Relaxed surfaces of CaO2 (C2/c)

Miller indices refer to the conventional cell with roughly a = 6.7 Å, b = 3.7 Å, c = 7.0 Å, beta = 117.7°. A slab's termination, or an adsorbate's site, needn't be the most stable one. Unless it was free, the lattice is the bulk crystal's, which may come from another functional.

A (111) slab (10 Ca and 20 O atoms), relaxed in r2SCAN:
30
Lattice="3.8415 0 0 -1.1876 7.7943 0 0 0 26.1109" pbc="T T F"
O -0.508 5.519 7.508
Ca 1.453 4.092 7.827
O 3.371 2.684 7.903
O 3.522 1.204 8.042
Ca 0.42 7.585 8.275
O 2.383 6.133 8.492
O 1.627 3.555 10.067
Ca -0.309 2.122 10.213
O 1.604 0.712 10.46
O 0.655 7.04 10.574
Ca 2.58 5.62 10.806
O 0.655 4.196 10.992
O -0.114 1.606 12.571
Ca 1.817 0.192 12.786
O 2.552 6.553 12.989
O 2.77 5.082 13.121
Ca 0.851 3.648 13.325
O 2.782 2.234 13.54
O 0.825 7.438 15.119
Ca 2.742 6.014 15.305
O 0.825 4.594 15.537
O 1.064 3.129 15.65
Ca 2.977 1.718 15.898
O 1.04 0.286 16.044
O 2.938 5.501 17.619
Ca 1.06 4.05 17.836
O 2.987 2.637 18.069
O 3.138 1.156 18.208
Ca 0.027 7.543 18.284
O 1.988 6.116 18.603
